Relaxed surfaces of Y4GeN3 (P63/mmc)

Miller indices refer to the conventional cell with roughly a = 3.5 Å, c = 25.7 Å. A slab's termination, or an adsorbate's site, needn't be the most stable one. Unless it was free, the lattice is the bulk crystal's, which may come from another functional.

A (1 0 -1 10) slab (12 Ge, 36 N and 48 Y atoms), relaxed in r2SCAN with the first 35 atoms held:
96
Lattice="3.4897 0 0 0 39.6237 0 0 0 27.0271" pbc="T T F"
Y 0 1.006 11.559
Y 1.745 20.818 11.559
N 0 11.684 11.69
N 1.745 2.583 11.861
Y 1.745 13.261 11.992
Y 0 33.073 11.992
N 0 30.727 12.342
Y 0 4.325 12.358
Ge 0 36.083 12.427
Y 0 28.217 12.497
N 1.745 5.981 12.753
N 0 25.793 12.753
Y 0 23.369 13.009
Y 0 7.637 13.148
Ge 0 15.503 13.079
N 0 20.859 13.164
Y 0 18.513 13.514
Y 1.745 38.325 13.514
N 1.745 9.379 13.645
N 0 0.278 13.816
Y 0 10.956 13.947
Y 1.745 30.768 13.947
Y 1.745 2.02 14.312
N 1.745 28.422 14.296
Ge 1.745 33.778 14.382
Y 1.745 25.912 14.451
N 0 3.676 14.707
N 1.745 23.488 14.707
Ge 1.745 13.198 15.033
Y 1.745 21.064 14.964
Y 1.745 5.332 15.103
N 1.745 18.553 15.119
Y 1.745 16.208 15.468
Y 0 36.02 15.468
N 0 7.074 15.599
Y 0 5.688 7.674
Y 0 37.297 7.746
N 1.745 7.09 8.076
N 0 16.882 8.314
Y 1.745 18.127 8.41
Ge 0 0.575 8.583
Y 0 8.864 8.555
N 0 35.297 8.629
Y 0 32.812 8.734
N 1.745 10.413 8.964
N 0 30.519 9.037
Ge 0 20.501 9.136
Y 0 27.931 9.184
Y 0 12.104 9.319
N 0 25.644 9.521
Y 1.745 3.179 9.551
Y 0 23.347 9.602
N 1.745 13.665 9.743
N 0 4.818 9.829
Y 0 15.371 9.772
Y 1.745 35.484 10.028
Ge 1.745 38.65 10.041
N 1.745 33.035 10.258
Y 1.745 6.55 10.426
Y 1.745 30.528 10.465
N 1.745 28.117 10.67
N 0 8.242 10.794
Y 1.745 25.707 11.012
Y 1.745 9.887 11.247
N 1.745 23.248 11.155
Ge 1.745 17.021 11.646
N 1.745 37.618 15.829
Y 1.745 8.652 15.888
Y 0 28.525 15.977
Ge 0 31.663 16.17
Y 0 39.374 16.215
Y 0 23.564 16.443
N 0 26.113 16.459
N 1.745 1.411 16.768
N 0 21.178 16.8
Y 0 18.753 16.984
Y 0 3.16 17.081
N 0 16.254 17.226
N 1.745 4.918 17.434
Y 0 13.773 17.435
Ge 0 10.579 17.495
Y 1.745 33.678 17.471
Ge 1.745 30.486 17.679
N 0 35.308 17.674
Y 0 6.392 17.852
N 1.745 23.692 17.947
Y 1.745 25.852 17.958
Y 1.745 37.025 18.1
Y 1.745 21.308 18.286
N 1.745 18.807 18.414
N 0 38.712 18.518
Y 1.745 16.469 18.733
N 1.745 13.982 18.829
Y 1.745 0.585 18.924
Ge 1.745 9.068 18.888
Y 1.745 11.995 19.752

A (1 0 -1 10) slab (12 Ge, 36 N and 48 Y atoms), relaxed in r2SCAN with the first 36 atoms held:
96
Lattice="3.4897 0 0 0 39.6237 0 0 0 26.7707" pbc="T T F"
Ge 1.745 33.778 11.233
Y 1.745 25.912 11.303
N 0 3.676 11.559
N 1.745 23.488 11.559
Y 1.745 21.064 11.815
Ge 1.745 13.198 11.885
Y 1.745 5.332 11.954
N 1.745 18.553 11.97
Y 1.745 16.208 12.32
Y 0 36.02 12.32
N 0 7.074 12.451
N 1.745 37.597 12.622
Y 1.745 8.651 12.753
Y 0 28.463 12.753
N 0 26.117 13.102
Y 0 39.339 13.118
Ge 0 31.473 13.188
Y 0 23.607 13.257
N 1.745 1.371 13.514
N 0 21.183 13.514
Ge 0 10.893 13.839
Y 0 18.759 13.77
Y 0 3.027 13.909
N 0 16.248 13.925
Y 0 13.903 14.274
Y 1.745 33.715 14.274
N 1.745 4.769 14.405
N 0 35.292 14.576
Y 0 6.346 14.707
Y 1.745 26.157 14.707
N 1.745 23.812 15.057
Ge 1.745 29.168 15.142
Y 1.745 37.034 15.073
Y 1.745 21.302 15.212
N 1.745 18.878 15.468
N 0 38.689 15.468
N 1.745 27.65 7.92
N 0 8.763 7.998
Y 1.745 9.998 7.998
Y 1.745 25.564 8.03
N 1.745 23.04 8.35
Y 1.745 20.954 8.37
Y 0 1.113 8.45
Ge 1.745 16.658 8.555
N 0 11.944 8.667
N 1.745 2.481 8.825
Y 1.745 13.373 8.841
Y 0 32.832 8.809
Y 0 28.318 9.02
Y 0 4.324 9.284
N 0 30.802 9.44
Ge 0 35.702 9.407
N 0 25.66 9.582
N 1.745 5.794 9.708
Y 0 7.628 9.801
Y 0 23.332 9.822
N 0 20.795 9.886
Ge 0 15.516 10
Y 1.745 38.227 10.328
Y 0 18.471 10.365
N 0 0.247 10.599
N 1.745 9.38 10.563
Y 0 10.93 10.741
Y 1.745 30.693 10.8
Y 1.745 1.978 11.191
N 1.745 28.38 11.281
Y 1.745 16.416 15.72
Y 1.745 0.758 15.842
N 1.745 13.93 16.002
Y 1.745 11.405 16.174
Y 0 31.369 16.181
Ge 1.745 8.255 16.279
N 0 2.508 16.435
Y 1.745 4.14 16.725
Y 0 23.891 16.703
N 1.745 32.965 16.66
Ge 0 26.888 16.979
Y 0 19.01 17.113
Y 0 34.813 17.051
N 0 21.515 17.174
N 1.745 36.457 17.318
N 0 16.61 17.541
N 0 11.605 17.595
Y 0 13.901 17.632
Ge 0 6.72 17.713
Y 0 38.062 17.728
N 1.745 0.201 18.189
Y 1.745 28.926 18.174
N 0 30.618 18.419
Y 0 9.62 18.512
Ge 1.745 25.79 18.532
Y 0 1.617 18.587
N 1.745 19.15 18.673
Y 1.745 21.307 18.68
Y 1.745 32.183 18.852
Y 1.745 16.967 19.018
